Relaxed structures: amorphous Al41La31Hf28 oxide

A learned potential made each cell by melting and quenching, and DFT then relaxed it at 0 K.

A cell of the glass, with its volume free (Al16Hf11La12O64), relaxed in r2SCAN+rVV10:
103
Lattice="10.9839 0 0 0 10.9839 0 0 0 10.9839" pbc="T T T"
La 1.09 7.776 0.128
O 9.608 6.241 0.184
O 9.643 9.172 0.236
O 10.757 0.92 0.757
Hf 8.58 2.328 0.915
O 7.592 4.101 0.918
Hf 2.711 4.27 1.04
O 2.712 0.608 1.084
O 3.265 8.884 1.111
O 6.67 6.299 1.216
Al 4.442 1.434 1.302
O 6.337 1.836 1.449
O 1.125 2.781 1.729
La 5.525 8.213 1.738
O 3.814 5.889 1.797
O 0.918 9.76 1.845
Al 1.123 0.608 1.911
Hf 8.742 5.549 2.019
O 3.844 2.884 2.194
O 9.561 3.427 2.423
O 8.486 0.984 2.453
O 1.459 7.346 2.565
Al 2.339 8.905 2.632
La 9.518 9.767 2.62
O 4.845 0.206 2.651
Al 6.683 0.603 2.717
La 5.644 4.44 2.685
Al 0.248 3.972 2.894
O 1.907 4.708 2.895
O 10.542 5.66 2.991
O 8.682 7.403 3.024
O 7.098 9.83 3.024
Al 2.833 6.213 3.337
O 3.724 7.872 3.516
O 0.396 0.735 3.553
O 7.786 4.893 3.762
O 2.563 10.132 3.93
Al 0.264 7.068 3.97
Al 4.183 10.715 4.215
O 6.704 1.099 4.446
La 2.845 3.042 4.43
O 3.924 5.191 4.401
O 0.103 8.88 4.352
La 9.095 2.152 4.514
O 6.108 6.793 4.505
O 0.324 3.436 4.621
Al 0.955 10.432 4.601
O 1.716 6.512 4.932
Hf 8.132 6.629 4.869
Al 4.792 7.845 4.893
O 5.149 3.129 4.997
O 5.215 9.518 4.96
O 9.117 10.774 5.083
Hf 7.21 10.166 5.264
O 10.124 6.702 5.425
O 3.958 0.907 5.468
O 7.862 8.38 5.933
Al 5.892 1.784 5.999
La 5.508 4.983 6.213
O 0.932 10.805 6.295
O 7.321 2.802 6.481
La 0.257 4.914 6.47
Al 2.533 6.872 6.475
O 4.233 7.331 6.464
O 7.892 5.444 6.615
La 10.133 8.915 6.73
O 6.486 0.174 6.844
O 9.959 2.751 6.9
O 2.11 2.205 7.139
O 1.58 8.192 7.114
Al 3.471 1.033 7.156
O 2.425 5.272 7.225
Hf 0.249 1.329 7.458
O 4.835 2.1 7.603
Hf 8.399 3.874 7.767
O 9.913 10.87 8.079
O 3.325 10.625 8.231
Al 2.191 9.235 8.347
O 10.075 4.88 8.566
O 5.196 5.428 8.603
La 5.506 7.932 8.626
La 3.493 3.755 8.787
O 10.316 7.834 8.837
O 7.621 9.212 9.005
La 6.555 0.514 9.219
O 7.282 3.467 9.332
O 0.423 1.475 9.397
O 3.225 8.296 9.428
O 7.216 6.604 9.568
O 1.239 9.865 9.764
Hf 8.747 7.852 9.933
Hf 10.245 10.803 10.053
Al 10.549 5.004 10.261
O 8.517 0.915 10.394
O 2.183 3.056 10.433
Hf 6.382 4.962 10.385
O 4.619 0.972 10.533
O 5.375 9.431 10.566
Hf 3.475 10.25 10.579
O 10.144 3.396 10.837
O 1.22 5.444 10.842
Al 0.628 2.379 10.957
O 4.607 4.237 10.967

A cell of the glass, with its volume free (Al16Hf11La12O64), relaxed in r2SCAN+rVV10:
103
Lattice="11.0874 0 0 0 11.0874 0 0 0 11.0874" pbc="T T T"
O 1.816 0.949 0.001
Al 10.195 5.783 0.121
O 3.292 9.872 0.261
Al 10.641 8.797 0.497
Al 7.706 9.952 0.506
O 0.708 5.392 0.757
O 6.675 2.889 0.861
O 9.803 7.297 0.883
La 1.197 2.829 1.075
O 6.806 8.604 1.128
O 9.372 9.869 1.058
Al 1.832 10.712 1.132
O 7.226 0.271 1.445
O 1.003 9.131 1.408
O 9.814 2.875 1.492
O 7.004 5.826 1.526
La 4.747 4.817 1.589
O 3.883 7.474 1.721
Hf 9.42 0.859 1.833
O 0.309 0.64 2.013
Hf 8.192 4.155 1.975
La 4.952 10.008 1.975
Al 6.57 1.771 2.237
O 3.124 3.044 2.417
O 2.739 0.023 2.639
O 5.147 1.099 2.877
La 8.092 7.461 2.88
O 9.281 5.458 2.956
La 0.508 6.241 3
Al 3.493 1.547 3.249
O 8.048 2.051 3.178
O 6.334 3.802 3.238
Al 3.94 7.402 3.499
O 9.337 10.74 3.524
O 5.033 6.074 3.673
La 0.592 10.33 3.875
O 10.676 8.134 4.033
O 4.536 8.978 3.974
O 2.361 7.055 4.134
O 0.808 4.448 4.423
Al 5.67 4.716 4.629
O 7.597 8.763 4.948
O 3.394 1.306 4.974
Al 7.681 2.226 4.97
Al 8.48 10.304 4.968
O 0.164 1.306 5.203
O 8.96 3.295 5.458
O 4.132 4.261 5.457
O 7.627 0.584 5.634
Hf 10.863 3.245 5.619
O 6.814 5.606 5.694
Al 10.391 8.188 5.752
O 6.297 2.998 5.86
O 9.236 6.862 5.935
La 3.825 9.936 5.986
O 9.886 9.877 6.031
La 2.434 5.757 6.09
O 1.419 9.936 6.284
Hf 4.169 2.438 6.421
Hf 7.295 7.442 6.589
O 3.66 7.51 6.782
Hf 11.048 0.364 7.014
O 0.309 4.717 7.082
O 0.342 7.613 7.11
O 4.748 0.67 7.256
O 5.971 8.947 7.283
Hf 6.701 4.37 7.417
O 2.512 2.492 7.512
O 11.001 2.372 7.599
Hf 9.946 6.15 7.764
O 6.016 6.361 7.946
La 6.9 0.061 8.048
O 8.537 4.77 8.112
Al 4.763 7.878 8.106
O 9.392 0.321 8.195
Al 1.272 3.54 8.204
O 4.921 3.663 8.168
O 8.445 7.476 8.272
Hf 1.347 8.939 8.369
O 3.323 9.32 8.511
O 2.452 4.985 8.568
O 1.073 10.934 8.579
O 7.254 2.581 8.663
La 3.243 0.644 9.392
La 9.499 2.841 9.543
Al 3.953 4.558 9.529
O 10.788 6 9.569
Al 9.58 10.569 9.735
O 1.727 7.472 9.814
O 0.783 3.634 9.899
O 4.963 7.747 9.88
O 10.771 9.242 9.86
O 7.913 9.907 9.876
O 5.568 0.726 9.987
Hf 5.845 2.671 10.12
Al 1.475 5.588 10.09
O 5.65 4.853 10.275
La 7.106 6.726 10.315
O 3.847 2.964 10.416
O 9.562 0.911 10.795
O 3.178 5.626 10.857
Hf 3.328 7.874 10.942
O 8.807 4.756 11.077

A cell of the glass, with its volume free (Al16Hf11La12O64), relaxed in r2SCAN+rVV10:
103
Lattice="11.2227 0 0 0 11.2227 0 0 0 11.2227" pbc="T T T"
Al 10.85 6.375 0.636
O 9.883 1.313 0.701
O 0.135 8.107 0.691
O 8.393 8.647 0.699
O 4.851 5.719 0.813
Al 7.3 10.104 0.799
La 8.597 3.547 0.881
O 2.791 8.629 0.908
O 5.77 9.269 0.91
O 0.89 10.929 1.214
O 3.874 2.283 1.437
O 6.693 2.1 1.543
O 0.987 2.472 1.742
La 6.621 7.067 1.696
O 10.304 5.566 2.083
Hf 1.233 9.113 2.149
Al 4.062 5.442 2.344
O 7.966 10.814 2.286
Hf 10.933 1.042 2.378
O 7.414 5.013 2.432
O 2.386 5.153 2.553
Al 4.38 2.324 3.123
O 9.252 2.303 3.141
O 4.917 4.048 3.149
O 4.663 6.92 3.133
Hf 7.379 1.296 3.257
Hf 1.67 3.511 3.29
O 10.967 10.461 3.386
O 0.141 7.88 3.492
O 5.361 0.977 3.723
O 2.627 9.08 3.678
Al 6.505 4.445 3.809
Hf 10.349 6.226 4.002
Al 4.204 8.325 4.068
O 0.274 1.974 4.179
O 2.988 2.41 4.157
La 8.964 9.568 4.214
O 8.648 7.26 4.252
O 5.522 9.405 4.323
Al 10.053 3.21 4.514
O 0.251 4.423 4.521
O 7.028 2.926 4.563
O 7.503 0.096 4.966
Al 5.723 10.98 5.014
O 9.004 4.592 5.057
O 6.046 5.453 5.184
La 1.271 8.786 5.548
O 3.871 7.566 5.678
Al 0.391 1.573 5.866
O 3.051 4.862 5.926
Al 4.479 5.891 5.902
O 0.293 6.63 5.85
O 9.865 2.291 6.075
Hf 7.881 3.239 6.396
La 7.642 6.747 6.414
O 0.77 11.201 6.396
O 9.367 9.213 6.491
Hf 1.14 4.977 6.595
O 5.254 0.068 6.665
O 1.159 2.887 6.774
O 6.516 8.629 7.182
O 2.876 9.361 7.322
O 5.972 3.334 7.366
O 5.113 6.291 7.532
La 3.544 3.065 7.728
Hf 4.604 8.296 7.669
O 8.275 4.58 7.806
O 8.078 1.793 7.948
Al 9.976 8.437 7.913
O 9.337 6.837 8.01
O 0.442 8.764 8.215
La 7.447 10.563 8.171
Al 4.575 0.172 8.263
O 2.97 0.86 8.327
O 11.112 4.862 8.296
Hf 1.511 10.626 8.252
O 2.352 5.214 8.436
La 10.4 2.361 8.658
Al 6.735 2.594 8.78
Al 9.482 5.338 8.973
O 5.093 9.896 9.004
O 5.67 1.255 9.131
O 11.181 0.268 9.258
O 9.019 9.013 9.299
Al 1.151 4.592 9.592
O 4.021 7.723 9.627
O 1.229 2.889 9.717
La 5.189 5.45 9.846
La 1.738 7.69 10.002
O 2.279 10.048 10.027
O 4.07 3.211 10.057
O 9.551 3.885 10.073
O 6.762 3.362 10.353
O 6.956 6.823 10.427
Al 8.437 7.714 10.393
O 9.64 6.428 10.544
O 7.708 10.979 10.57
O 0.96 5.648 10.946
Hf 4.192 9.506 10.927
La 10.101 10.413 11.002
O 4.319 0.259 11.139
La 2.161 1.371 11.142
Hf 5.304 2.039 11.215

A cell of the glass, with its volume free (Al16Hf11La12O64), relaxed in r2SCAN+rVV10:
103
Lattice="11.1076 0 0 0 11.1076 0 0 0 11.1076" pbc="T T T"
O 7.934 6.014 0.242
O 5.521 7.437 0.162
O 8.086 10.486 0.31
Al 10.004 10.163 0.455
Al 6.299 10.539 0.453
O 9.853 8.414 0.627
O 0.72 10.166 0.588
O 6.229 1.119 0.823
O 2.552 5.812 0.864
Al 4.356 8.503 0.933
O 1.846 2.199 0.956
O 9.657 3.155 0.954
Hf 8.29 1.582 1.09
O 7.17 3.411 1.205
Al 6.456 6.434 1.228
Al 9.036 7.027 1.251
La 1.166 7.91 1.344
La 4.431 2.719 1.566
O 5.382 9.715 1.619
La 0.634 4.133 1.69
O 9.873 0.257 1.832
O 5.339 5.32 2.01
O 10.396 6.207 2.002
O 3.601 7.682 2.264
Al 3.644 5.849 2.381
O 7.661 7.127 2.375
La 1.499 0.355 2.481
O 3.669 0.776 2.611
O 2.954 4.227 2.899
O 7.935 1.434 3.076
O 1.434 6.339 3.271
O 1.745 9.234 3.385
La 7.323 3.971 3.505
O 7.814 9.568 3.541
La 5.623 11.069 3.586
Hf 9.073 11.035 3.743
O 5.538 2.421 3.815
Al 10.836 6.557 3.829
Al 3.165 8.119 3.952
O 10.337 8.251 4.139
O 0.348 3.843 4.216
O 3.798 6.316 4.266
O 9.194 5.851 4.357
Hf 8.078 7.724 4.404
O 4.392 9.307 4.501
O 10.914 11.092 4.562
Hf 2.134 4.815 4.668
O 6.387 6.955 4.818
O 8.886 2.987 5.153
O 2.771 2.9 5.34
Hf 0.659 9.342 5.278
O 5.848 4.416 5.415
O 7.927 0.206 5.527
Al 5.074 6.049 5.542
O 0.435 6.068 5.533
Hf 4.702 2.604 5.63
O 2.406 8.224 5.591
Hf 10.073 4.521 5.715
O 4.637 0.667 5.983
O 1.969 10.743 6.13
Al 8.437 1.715 6.314
O 8.376 8.587 6.275
Hf 3.852 9.879 6.334
O 3.254 5.265 6.412
La 1.165 1.706 6.804
Al 7.469 10.035 6.757
O 7.055 2.469 7.047
O 8.568 5.325 6.969
O 5.792 9.547 7.024
O 0.165 8.648 7.183
O 9.882 1.451 7.26
O 0.061 4.172 7.339
O 5.604 6.191 7.31
Hf 6.775 4.514 7.382
La 1.815 6.913 7.402
O 4.867 3.347 7.609
Al 3.535 4.391 7.959
O 3.322 8.778 7.999
La 9.449 7.261 8.12
O 2.284 3.222 8.241
O 7.923 11.066 8.167
O 2.175 0.616 8.893
La 5.352 7.979 8.921
Al 9.626 1.129 8.995
La 5.978 1.669 9.113
Al 11.064 3.922 9.069
O 3.384 5.729 9.078
O 7.874 8.363 9.146
O 6.825 4.128 9.338
O 11.07 2.17 9.404
La 1.505 9.663 9.428
O 9.748 4.948 9.57
Al 7.971 10.046 9.616
O 1.052 7.093 9.761
O 9.902 10.601 9.764
O 6.071 10.273 9.866
O 8.349 1.949 10.034
Hf 2.137 2.239 10.034
O 4.096 2.446 10.334
O 1.208 4.279 10.303
Al 2.147 5.792 10.299
Hf 8.313 4.14 10.69
O 3.077 8.854 10.948

A cell of the glass, with its volume free (Al16Hf10La12O62), relaxed in r2SCAN+rVV10:
100
Lattice="11.0119 0 0 0 11.0119 0 0 0 11.0119" pbc="T T T"
O 7.91 6.37 0.026
Hf 1.49 7.09 0.056
O 10.512 7.022 0.509
Hf 1.886 3.119 0.561
O 6.836 3.564 0.745
O 1.169 5.072 0.754
Al 8.466 2.912 0.887
O 9.267 10.149 1.305
O 9.073 4.426 1.536
Hf 4.469 7.354 1.478
O 4.715 9.422 1.557
O 2.16 10.494 1.627
O 3.203 2.046 1.747
O 2.393 7.642 1.743
Al 10.745 4.892 1.799
Al 7.237 5.137 1.766
O 5.411 5.661 1.778
Hf 7.374 10.976 1.762
Al 3.996 0.256 1.918
O 5.633 1.059 2.001
La 10.873 0.472 2.129
O 8.509 1.623 2.144
O 0.361 3.102 2.119
La 9.304 7.934 2.458
O 7.643 6.529 2.88
La 4.582 3.592 3.068
O 10.672 5.98 3.137
Hf 2.448 9.094 3.086
O 7.414 9.663 3.244
O 6.877 4.103 3.372
O 3.925 7.777 3.672
O 0.556 9.082 3.708
O 3.553 10.721 3.678
Al 0.847 2.976 3.85
O 1.18 1.269 4.012
O 1.999 4.178 4.234
O 9.679 0.285 4.524
La 8.22 2.608 4.505
O 4.557 5.265 4.809
O 9.218 8.391 4.892
O 10.479 3.063 4.954
La 6.819 5.911 4.954
O 4.021 2.211 5.102
Hf 8.035 10.165 5.072
Hf 2.722 0.658 5.237
O 6.946 0.797 5.162
Al 3.908 6.878 5.164
La 0.067 5.773 5.341
Al 10.818 9.272 5.364
O 2.38 6.556 5.965
O 1.067 10.431 5.985
Hf 10.676 1.171 6.223
O 6.794 3.723 6.244
O 5.097 7.484 6.296
La 3.04 4.037 6.386
O 8.749 6.013 6.466
O 1.6 1.941 6.614
O 10.965 7.886 6.599
O 3.971 10.807 6.587
O 7.215 9.134 6.658
La 5.59 1.59 6.841
O 9.587 10.094 6.761
O 9.019 2.009 7.044
Hf 8.873 7.893 7.143
O 0.825 4.628 7.184
Al 5.928 8.331 7.553
Al 2.394 6.781 7.738
O 2.699 8.463 7.885
Al 3.617 9.903 8.012
La 7.933 4.059 8.202
O 3.467 5.5 8.231
O 11.003 0.76 8.292
O 3.713 2.354 8.342
O 7.062 7.261 8.39
La 0.529 9.371 8.39
Hf 1.788 1.759 8.671
O 6.771 2.001 8.811
Al 0.446 4.895 8.842
O 5.169 9.477 8.752
O 2.475 10.845 8.954
La 8.656 0.585 9.077
O 1.17 6.549 9.068
O 9.53 8.088 9.05
O 9.795 5.226 9.28
O 1.162 3.47 9.609
O 5.824 5.136 9.585
Al 4.089 5.213 9.829
Al 6.559 6.677 9.994
Al 9.421 6.7 10.195
O 9.116 2.187 10.472
La 5.302 2.199 10.626
O 1.442 9.074 10.568
Al 5.338 9.69 10.72
O 1.425 1.233 10.799
O 3.489 6.569 10.799
Al 2.295 10.641 10.823
O 6.819 10.692 10.836
O 4.066 0.024 10.917
O 3.623 3.849 10.852
O 5.691 7.928 10.86

A cell of the glass, with its volume free (Al16Hf11La12O64), relaxed in r2SCAN+rVV10:
103
Lattice="11.0355 0 0 0 11.0355 0 0 0 11.0355" pbc="T T T"
Hf 4.476 2.003 0.056
La 0.191 8.948 0.445
O 2.041 10.467 0.397
Hf 0.817 1.213 0.624
O 8.65 1.25 0.583
O 8.419 3.896 0.781
O 6.371 8.078 0.943
Hf 6.37 4.349 1.121
La 6.553 10.378 1.122
O 2.562 1.903 1.184
O 4.645 3.481 1.64
O 9.678 7.8 1.615
O 4.932 0.806 1.658
O 4.552 6.421 1.659
O 10.897 2.657 1.902
O 10.942 10.915 1.933
O 7.444 5.924 2.058
Hf 8.807 2.455 2.215
O 0.169 5.543 2.263
O 1.255 8.014 2.343
O 2.148 4.245 2.62
La 3.093 10.771 2.57
Hf 6.079 7.229 2.832
Al 10.668 7.129 2.889
Al 3.556 3.306 3.01
O 7.213 3.521 2.96
Al 0.404 3.97 3.093
La 2.73 6.56 3.122
O 4.702 9.188 3.187
O 8.626 0.676 3.328
Al 8.216 5.087 3.534
O 9.583 3.785 3.75
O 7.182 8.725 3.712
Hf 10.49 10.677 3.846
O 3.215 1.867 3.991
O 9.374 6.44 4.006
O 10.518 8.632 4.136
O 1.416 10.879 4.208
O 4.293 4.291 4.368
O 4.803 7 4.439
O 7.011 5.991 4.504
O 0.781 3.348 4.847
O 6.232 0.032 5.017
Al 7.938 0.447 4.97
O 1.242 6.657 4.987
Hf 5.486 9.197 5.044
Hf 8.52 7.976 5.061
O 10.636 1.196 5.216
Al 5.472 5.376 5.238
Al 9.961 2.862 5.301
Hf 1.721 1.414 5.476
O 8.951 10.11 5.467
O 8.207 2.036 5.647
Al 0.429 8.053 5.569
La 5.054 2.053 5.654
O 3.391 0.209 6.078
O 6.341 4.074 6.176
La 2.193 4.912 6.279
O 6.827 8.09 6.263
O 4.055 8.725 6.428
O 1.189 9.346 6.442
O 9.994 7.778 6.527
O 9.499 3.893 6.639
O 4.517 5.717 6.742
O 3.019 2.753 6.808
Al 7.743 3.263 6.902
Al 2.796 9.871 6.941
Al 4.097 7.263 7.384
O 1.085 1.017 7.479
O 6.429 2.051 7.726
O 2.411 6.913 7.7
La 10.469 10.272 7.792
La 9.864 5.904 7.97
Al 6.766 8.328 8.054
O 6.552 10.031 8.054
O 1.153 4.276 8.197
O 7.878 4.271 8.46
Hf 2.071 2.482 8.634
Al 6.736 0.586 8.7
La 5.551 4.445 8.699
O 8.08 7.364 8.682
O 5.219 7.513 8.733
O 2.674 9.464 8.705
O 8.547 0.74 8.908
Al 1.88 7.849 9.036
O 0.186 8.198 9.156
O 3.239 1.005 9.637
O 3.441 3.572 9.819
La 9.174 3.068 9.889
Al 3.24 10.358 10.131
O 10.804 0.039 10.151
O 5.88 0.615 10.245
O 0.623 2.641 10.203
O 10.284 5.37 10.175
Al 9.073 0.038 10.444
O 2.629 7.076 10.477
O 6.141 3.129 10.593
O 6.059 5.772 10.629
O 8.54 9.507 10.839
Hf 4.72 7.396 10.873
La 1.325 4.818 11.034
La 8.339 6.991 11.023
O 4.417 9.371 10.964
